Relaxed structures from a DFT study of Cu on Ga's site at the Ga core of the 30° Shockley partial in GaAs (F-43m)

They can include metastable forms and reference structures, such as a clean host or a free molecule. Learned potentials proposed many of the starting structures, and made any amorphous part.

The defect in the dipole's cell (As288CuGa287, charge -2), relaxed in r2SCAN:
576
Lattice="21.4436 -19.6645 0.9696 20.3312 19.6645 -0.8532 0 0 16.0337" pbc="T T T"
As 12.493 9.401 -0.362
Ga 28.731 10.239 -0.278
As 17.194 6.129 -0.186
Ga 26.463 6.947 -0.195
As 19.49 9.396 -0.165
As 26.432 9.397 -0.203
Ga 14.826 10.212 -0.237
Ga 21.807 10.213 -0.155
As 14.849 12.674 -0.213
As 21.919 2.853 -0.066
Ga 17.25 3.673 -0.121
Ga 24.222 3.672 -0.085
As 24.158 6.125 -0.143
Ga 19.512 6.941 -0.15
As 21.812 12.668 -0.123
Ga 17.18 13.489 -0.136
Ga 24.126 13.491 -0.145
As 17.238 15.945 -0.053
As 24.157 15.944 -0.072
Ga 15.156 0.391 0.039
Ga 19.571 16.775 -0.021
As 12.894 -0.437 0.065
Ga 22.044 0.4 0.057
Ga 12.953 -2.891 0.263
Ga 26.871 -2.855 0.256
As 29.296 -6.938 0.406
As 31.655 -3.578 0.418
Ga 10.731 -6.25 0.469
Ga 31.62 -6.055 0.499
As 10.717 -3.845 0.472
As 8.4 -6.995 0.605
Ga 6.131 -2.871 0.738
Ga 34.04 -2.806 0.809
As 6.211 -0.409 0.928
Ga 3.954 0.419 0.972
As 34.184 -0.386 1.104
As 41.187 -0.425 1.106
Ga 38.901 0.406 1.156
As 4.225 2.875 1.206
Ga 6.593 3.664 1.286
As 6.641 6.131 1.375
Ga 34.477 3.794 1.468
As 34.548 6.224 1.521
Ga 8.986 6.921 1.549
Ga 11.326 10.249 1.615
Cu 32.229 0.661 1.674
As 11.415 2.793 1.674
As 32.239 2.951 1.668
As 13.686 6.12 1.717
Ga 29.92 6.999 1.682
As 29.898 9.437 1.702
Ga 13.728 3.656 1.788
Ga 27.679 3.688 1.846
As 27.628 6.142 1.801
Ga 16.011 6.939 1.802
As 15.999 9.398 1.78
As 22.964 9.392 1.845
Ga 18.324 10.212 1.836
Ga 25.274 10.21 1.81
As 25.269 12.658 1.841
As 9.514 -0.611 1.942
As 18.435 2.855 1.906
As 25.387 2.854 1.924
Ga 20.743 3.671 1.923
As 20.682 6.124 1.863
Ga 22.993 6.94 1.858
As 18.339 12.669 1.868
Ga 20.661 13.489 1.891
Ga 11.702 0.358 2.048
Ga 25.543 0.4 2.035
As 20.709 15.943 1.97
Ga 23.029 16.778 1.957
As 16.292 -0.418 2.078
As 23.238 -0.417 2.064
As 30.242 -0.371 2.119
Ga 18.58 0.404 2.053
As 18.726 -16.791 2.193
Ga 21.04 -15.961 2.17
As 21.107 -13.504 2.247
As 21.051 -3.682 2.191
Ga 16.402 -2.869 2.201
Ga 23.362 -2.869 2.198
Ga 23.429 -12.688 2.262
Ga 16.515 -12.647 2.299
As 16.514 -10.203 2.327
As 23.45 -10.23 2.289
Ga 18.821 -9.395 2.285
Ga 25.775 -9.419 2.337
As 25.767 -6.962 2.311
As 18.797 -6.945 2.268
Ga 14.158 -6.148 2.334
Ga 21.107 -6.133 2.256
As 14.112 -3.7 2.273
As 28.061 -3.687 2.294
Ga 30.372 -2.791 2.339
Ga 28.092 -6.14 2.381
As 30.448 -10.264 2.482
Ga 11.884 -9.436 2.453
As 11.87 -7.003 2.475
As 32.786 -6.939 2.537
Ga 9.556 -2.962 2.458
Ga 7.242 -6.185 2.628
As 7.254 -3.751 2.694
Ga 35.126 -6.152 2.75
As 35.175 -3.695 2.824
Ga 37.523 -2.882 2.926
Ga 7.533 0.383 2.924
As 2.818 -0.421 2.967
Ga 0.541 0.416 3.022
As 37.699 -0.42 3.131
Ga 35.403 0.427 3.082
As 7.788 2.83 3.295
As 35.609 2.884 3.417
Ga 33.383 6.999 3.545
Ga 10.166 3.584 3.601
Ga 31.074 3.809 3.606
As 10.163 6.073 3.586
As 12.494 9.403 3.647
As 31.064 6.237 3.688
Ga 12.49 6.926 3.694
Ga 28.74 10.236 3.724
As 14.933 2.846 3.834
As 17.192 6.124 3.822
Ga 26.465 6.954 3.807
As 19.491 9.394 3.842
As 26.435 9.403 3.804
Ga 14.825 10.218 3.772
As 14.845 12.682 3.796
As 21.918 2.853 3.939
As 28.827 2.884 3.859
Ga 17.249 3.668 3.889
Ga 24.218 3.673 3.916
As 24.16 6.126 3.861
Ga 19.511 6.939 3.859
Ga 21.808 10.212 3.853
As 21.817 12.667 3.884
Ga 17.177 13.491 3.872
Ga 24.132 13.492 3.861
As 24.173 15.946 3.933
Ga 22.058 0.401 4.049
Ga 28.932 0.423 3.974
As 17.23 15.949 3.954
Ga 19.562 16.777 3.987
As 12.808 -0.441 4.111
As 19.765 -0.417 4.061
As 26.657 -0.422 4.09
Ga 15.097 0.395 4.06
As 22.183 -16.786 4.166
Ga 17.581 -15.96 4.212
Ga 24.519 -15.961 4.185
As 17.575 -3.688 4.208
As 24.538 -3.691 4.228
Ga 19.875 -2.868 4.181
As 17.642 -13.501 4.287
As 24.586 -13.503 4.268
Ga 19.954 -12.683 4.259
Ga 26.923 -12.698 4.338
As 19.97 -10.226 4.287
Ga 15.35 -9.403 4.341
Ga 22.286 -9.412 4.289
As 15.327 -6.957 4.329
As 22.27 -6.956 4.27
Ga 17.63 -6.137 4.272
Ga 24.59 -6.146 4.298
Ga 12.944 -2.889 4.276
Ga 26.859 -2.872 4.258
As 13.049 -10.233 4.434
As 26.949 -10.234 4.355
As 29.29 -6.947 4.414
As 31.63 -3.615 4.412
Ga 29.284 -9.421 4.462
Ga 10.7 -6.167 4.481
Ga 31.622 -6.093 4.511
As 10.664 -3.724 4.486
As 8.396 -6.989 4.611
Ga 6.161 -2.894 4.74
Ga 33.987 -2.874 4.82
As 6.311 -0.433 4.894
Ga 4.028 0.412 4.959
As 34.265 -0.411 5.137
As 41.131 -0.421 5.115
Ga 38.838 0.417 5.162
As 4.241 2.871 5.209
Ga 6.602 3.668 5.287
As 6.645 6.134 5.379
Ga 32.174 0.663 5.543
Ga 34.533 3.754 5.461
As 34.531 6.193 5.531
Ga 8.99 6.918 5.558
Ga 11.328 10.243 5.627
As 11.396 2.795 5.681
As 32.203 3.046 5.651
As 13.682 6.113 5.727
Ga 29.906 7.011 5.706
As 29.894 9.445 5.717
Ga 13.722 3.646 5.801
As 27.617 6.149 5.812
Ga 16.009 6.934 5.81
As 15.999 9.394 5.785
Ga 18.325 10.21 5.842
Ga 25.274 10.208 5.819
As 18.439 2.855 5.914
As 25.372 2.857 5.933
Ga 20.747 3.67 5.931
Ga 27.659 3.698 5.85
As 20.684 6.123 5.87
Ga 22.994 6.938 5.865
As 22.964 9.39 5.853
As 18.342 12.667 5.87
As 25.267 12.654 5.852
Ga 20.664 13.488 5.895
Ga 18.593 0.404 6.046
As 20.715 15.944 5.969
Ga 23.035 16.781 5.957
As 16.308 -0.42 6.061
As 23.196 -0.424 6.081
As 30.105 -0.415 6.055
Ga 11.593 0.361 6.089
Ga 25.482 0.404 6.062
As 18.712 -16.787 6.204
Ga 21.034 -15.96 6.18
As 21.041 -3.688 6.202
Ga 16.405 -2.872 6.202
Ga 23.351 -2.875 6.209
As 21.103 -13.503 6.256
Ga 16.505 -12.666 6.307
Ga 23.427 -12.685 6.272
As 16.504 -10.217 6.337
As 23.451 -10.227 6.298
Ga 18.813 -9.405 6.295
Ga 25.778 -9.417 6.347
As 18.789 -6.954 6.28
As 25.772 -6.957 6.32
Ga 14.161 -6.151 6.337
Ga 21.099 -6.141 6.267
As 14.116 -3.703 6.275
As 28.063 -3.675 6.307
Ga 11.882 -9.437 6.446
As 11.871 -7.005 6.449
Ga 28.1 -6.138 6.393
Ga 30.404 -2.861 6.367
As 30.45 -10.267 6.492
As 32.787 -6.945 6.554
Ga 7.24 -6.191 6.64
Ga 9.54 -2.97 6.555
As 7.242 -3.759 6.722
Ga 35.123 -6.144 6.761
As 35.158 -3.677 6.849
Ga 37.515 -2.882 6.933
As 2.838 -0.418 6.94
As 9.575 -0.604 7.017
Ga 0.557 0.416 6.994
Ga 7.399 0.396 6.956
As 37.657 -0.416 7.153
Ga 35.362 0.453 7.26
As 7.766 2.833 7.305
As 35.592 2.904 7.466
Ga 10.157 3.574 7.618
As 10.158 6.066 7.598
Ga 33.377 6.992 7.564
Ga 31.052 3.766 7.721
As 31.063 6.205 7.689
Ga 12.488 6.921 7.703
As 12.494 9.399 7.657
Ga 28.729 10.24 7.734
As 14.942 2.842 7.842
As 17.196 6.126 7.829
Ga 26.458 6.949 7.826
As 26.431 9.397 7.815
Ga 14.826 10.213 7.775
As 14.851 12.678 7.797
As 28.795 2.889 7.867
Ga 17.252 3.671 7.896
Ga 24.217 3.673 7.935
As 24.154 6.125 7.874
Ga 19.514 6.939 7.867
As 19.492 9.394 7.85
Ga 21.808 10.211 7.861
As 21.814 12.666 7.892
Ga 17.184 13.488 7.874
Ga 24.127 13.49 7.87
As 24.159 15.943 7.942
Ga 28.929 0.447 8.029
As 21.916 2.852 7.952
As 17.241 15.944 7.95
Ga 19.574 16.776 7.986
As 12.896 -0.437 8.083
As 19.742 -0.418 8.079
As 26.656 -0.421 8.074
Ga 15.159 0.391 8.057
Ga 22.036 0.399 8.072
As 22.188 -16.786 8.167
Ga 17.579 -15.958 8.229
Ga 24.525 -15.963 8.187
As 17.566 -3.688 8.218
As 24.535 -3.691 8.235
Ga 19.867 -2.87 8.193
As 17.636 -13.501 8.3
As 24.588 -13.504 8.272
Ga 19.951 -12.684 8.269
Ga 26.926 -12.702 8.345
As 19.968 -10.228 8.296
Ga 22.285 -9.413 8.299
As 15.318 -6.96 8.339
As 22.27 -6.957 8.279
Ga 17.622 -6.139 8.282
Ga 24.589 -6.146 8.308
Ga 12.954 -2.891 8.281
Ga 26.853 -2.87 8.276
As 13.036 -10.23 8.441
As 26.951 -10.236 8.364
Ga 15.342 -9.408 8.352
As 29.291 -6.945 8.426
As 31.642 -3.606 8.447
Ga 29.284 -9.42 8.47
Ga 10.731 -6.251 8.487
Ga 31.622 -6.089 8.524
As 10.718 -3.845 8.489
As 8.399 -6.994 8.62
Ga 6.132 -2.871 8.753
Ga 34.002 -2.808 8.861
As 6.214 -0.409 8.941
Ga 3.957 0.42 8.981
As 41.177 -0.423 9.099
Ga 38.891 0.415 9.145
As 34.134 -0.358 9.244
As 4.227 2.875 9.222
Ga 6.595 3.664 9.302
As 6.642 6.131 9.392
Ga 34.484 3.754 9.516
As 34.528 6.192 9.55
Ga 8.987 6.92 9.566
Ga 11.329 10.245 9.635
As 11.416 2.792 9.691
As 32.185 3 9.704
As 13.687 6.119 9.734
Ga 29.904 7.012 9.707
As 29.893 9.446 9.718
Ga 13.729 3.655 9.805
As 27.621 6.141 9.823
Ga 16.013 6.937 9.816
As 16.001 9.396 9.792
Ga 18.325 10.211 9.85
Ga 25.273 10.21 9.83
As 18.437 2.855 9.925
As 25.38 2.856 9.947
Ga 20.745 3.67 9.944
Ga 27.673 3.687 9.902
As 20.682 6.123 9.882
Ga 22.993 6.939 9.879
As 22.964 9.391 9.863
As 18.341 12.668 9.88
As 25.268 12.658 9.859
Ga 20.662 13.489 9.904
As 9.513 -0.61 9.96
As 30.034 -0.411 10.036
As 20.711 15.944 9.98
Ga 23.031 16.779 9.969
As 16.294 -0.418 10.097
As 23.214 -0.422 10.087
Ga 11.703 0.358 10.065
Ga 18.583 0.403 10.074
Ga 25.506 0.404 10.073
As 18.722 -16.789 10.209
Ga 21.04 -15.961 10.183
As 21.044 -3.687 10.209
Ga 16.403 -2.87 10.219
Ga 23.354 -2.874 10.22
As 21.105 -13.504 10.263
Ga 16.501 -12.666 10.322
Ga 23.429 -12.688 10.278
As 16.504 -10.218 10.345
As 23.45 -10.23 10.306
Ga 18.813 -9.405 10.303
As 18.791 -6.954 10.286
As 25.767 -6.961 10.329
Ga 21.101 -6.14 10.275
As 14.112 -3.7 10.29
As 28.048 -3.685 10.32
Ga 25.776 -9.419 10.355
Ga 14.158 -6.149 10.352
Ga 28.092 -6.142 10.404
Ga 30.367 -2.83 10.369
Ga 32.165 0.66 10.417
As 30.45 -10.264 10.5
Ga 11.883 -9.438 10.472
As 11.87 -7.005 10.492
Ga 9.554 -2.962 10.475
As 32.793 -6.942 10.561
Ga 7.241 -6.184 10.643
As 7.253 -3.75 10.71
Ga 35.135 -6.153 10.762
As 35.19 -3.694 10.84
Ga 37.546 -2.891 10.937
Ga 7.53 0.383 10.942
As 2.821 -0.421 10.972
Ga 0.546 0.419 11.02
As 37.778 -0.436 11.138
Ga 35.499 0.371 11.212
As 7.787 2.829 11.312
As 35.616 2.856 11.461
Ga 10.165 3.583 11.618
As 10.163 6.072 11.603
Ga 33.382 6.998 11.578
Ga 31.089 3.853 11.732
As 31.053 6.267 11.706
Ga 12.49 6.925 11.711
As 12.495 9.401 11.666
Ga 28.737 10.241 11.743
As 17.192 6.125 11.839
Ga 26.466 6.952 11.836
As 26.435 9.402 11.824
Ga 14.828 10.212 11.783
As 14.852 12.672 11.805
As 14.933 2.846 11.851
As 28.847 2.863 11.886
Ga 17.249 3.669 11.907
Ga 24.223 3.671 11.949
As 24.161 6.125 11.883
Ga 19.511 6.94 11.877
As 19.49 9.396 11.86
Ga 21.807 10.214 11.87
As 21.815 12.669 11.901
Ga 17.182 13.485 11.887
Ga 24.13 13.494 11.879
As 21.921 2.853 11.962
As 17.242 15.94 11.969
As 24.17 15.948 11.95
Ga 19.57 16.775 12
As 12.807 -0.44 12.128
As 19.768 -0.416 12.085
As 26.64 -0.421 12.11
Ga 15.097 0.395 12.078
Ga 22.062 0.402 12.084
Ga 28.926 0.384 12.073
As 22.184 -16.784 12.178
Ga 17.578 -15.962 12.234
Ga 24.52 -15.96 12.199
As 17.575 -3.688 12.225
As 24.535 -3.692 12.247
Ga 19.875 -2.868 12.202
As 17.642 -13.504 12.307
As 24.588 -13.501 12.283
Ga 19.953 -12.684 12.276
As 19.969 -10.227 12.304
Ga 22.285 -9.412 12.307
As 15.327 -6.957 12.346
As 22.269 -6.957 12.288
Ga 17.63 -6.138 12.29
Ga 24.588 -6.146 12.318
Ga 12.943 -2.888 12.292
Ga 26.853 -2.868 12.293
Ga 26.925 -12.695 12.354
As 26.953 -10.229 12.372
Ga 15.35 -9.403 12.361
As 29.299 -6.938 12.433
As 31.659 -3.585 12.435
As 13.05 -10.233 12.452
Ga 29.287 -9.414 12.479
Ga 10.699 -6.165 12.497
Ga 31.629 -6.07 12.526
As 10.663 -3.722 12.503
As 8.394 -6.985 12.628
Ga 6.158 -2.894 12.758
Ga 34.046 -2.846 12.851
As 6.305 -0.432 12.91
Ga 32.267 0.653 12.911
Ga 4.021 0.412 12.975
As 41.175 -0.425 13.124
As 34.402 -0.432 13.244
Ga 38.899 0.417 13.178
As 4.238 2.872 13.225
Ga 6.6 3.669 13.303
As 6.644 6.134 13.395
Ga 34.518 3.748 13.496
As 34.541 6.191 13.554
Ga 8.989 6.919 13.574
Ga 11.326 10.252 13.642
As 11.395 2.794 13.698
As 32.232 2.984 13.677
As 13.682 6.113 13.744
Ga 29.904 7.023 13.735
As 29.892 9.454 13.735
Ga 13.721 3.646 13.818
As 27.625 6.137 13.832
Ga 16.008 6.936 13.827
As 15.998 9.395 13.803
Ga 25.273 10.21 13.838
As 18.438 2.856 13.932
Ga 27.689 3.678 13.884
As 20.683 6.125 13.889
Ga 22.994 6.939 13.884
As 22.963 9.391 13.871
Ga 18.323 10.21 13.86
As 18.34 12.667 13.892
As 25.265 12.656 13.87
Ga 20.662 13.49 13.914
As 30.267 -0.34 14.038
As 25.39 2.855 13.958
Ga 20.746 3.671 13.951
As 20.712 15.945 13.991
Ga 23.032 16.782 13.977
As 16.308 -0.419 14.079
As 23.222 -0.419 14.112
Ga 11.589 0.361 14.106
Ga 18.593 0.405 14.066
Ga 25.52 0.401 14.113
As 18.72 -16.784 14.22
Ga 21.037 -15.957 14.195
As 21.045 -3.685 14.22
Ga 16.406 -2.87 14.219
Ga 23.355 -2.871 14.231
As 21.108 -13.5 14.272
Ga 16.507 -12.662 14.327
Ga 23.43 -12.681 14.288
As 23.455 -10.223 14.314
Ga 18.816 -9.401 14.313
As 18.793 -6.95 14.297
As 25.78 -6.949 14.336
Ga 21.102 -6.137 14.285
As 14.116 -3.701 14.291
As 28.086 -3.656 14.322
As 16.508 -10.213 14.355
Ga 25.782 -9.41 14.364
Ga 14.162 -6.148 14.354
Ga 28.107 -6.119 14.409
Ga 30.417 -2.78 14.369
As 30.45 -10.265 14.508
Ga 11.882 -9.432 14.462
As 11.871 -7.001 14.464
As 32.788 -6.935 14.569
Ga 9.538 -2.968 14.572
Ga 7.239 -6.191 14.659
As 7.239 -3.758 14.74
Ga 35.134 -6.164 14.772
As 35.19 -3.715 14.857
Ga 37.534 -2.886 14.95
As 9.57 -0.603 15.034
As 2.84 -0.418 14.963
Ga 0.56 0.417 15.023
Ga 7.394 0.397 14.974
As 37.763 -0.429 15.165
Ga 35.491 0.422 15.287
As 7.763 2.833 15.321
As 35.613 2.893 15.483
Ga 10.155 3.574 15.635
As 10.157 6.066 15.615
Ga 33.38 7.006 15.575
Ga 31.116 3.756 15.743
As 31.076 6.202 15.695
Ga 12.486 6.924 15.719
As 14.941 2.843 15.859
As 28.848 2.874 15.889
As 19.748 -0.415 16.096
As 26.764 -0.403 16.099
Ga 29.102 0.425 16.09
As 22.188 -16.785 16.186
Ga 17.578 -15.954 16.246
Ga 24.524 -15.962 16.205
As 17.568 -3.684 16.235
As 24.55 -3.681 16.25
Ga 19.87 -2.866 16.21
As 17.648 -13.496 16.316
As 24.589 -13.503 16.289
Ga 19.958 -12.679 16.285
As 19.975 -10.222 16.312
Ga 22.29 -9.407 16.315
As 22.277 -6.951 16.295
Ga 17.625 -6.134 16.299
Ga 24.597 -6.137 16.323
Ga 26.926 -12.7 16.361
As 26.953 -10.233 16.38
Ga 15.346 -9.401 16.367
As 15.321 -6.954 16.355
As 13.04 -10.218 16.455
Ga 29.286 -9.413 16.485
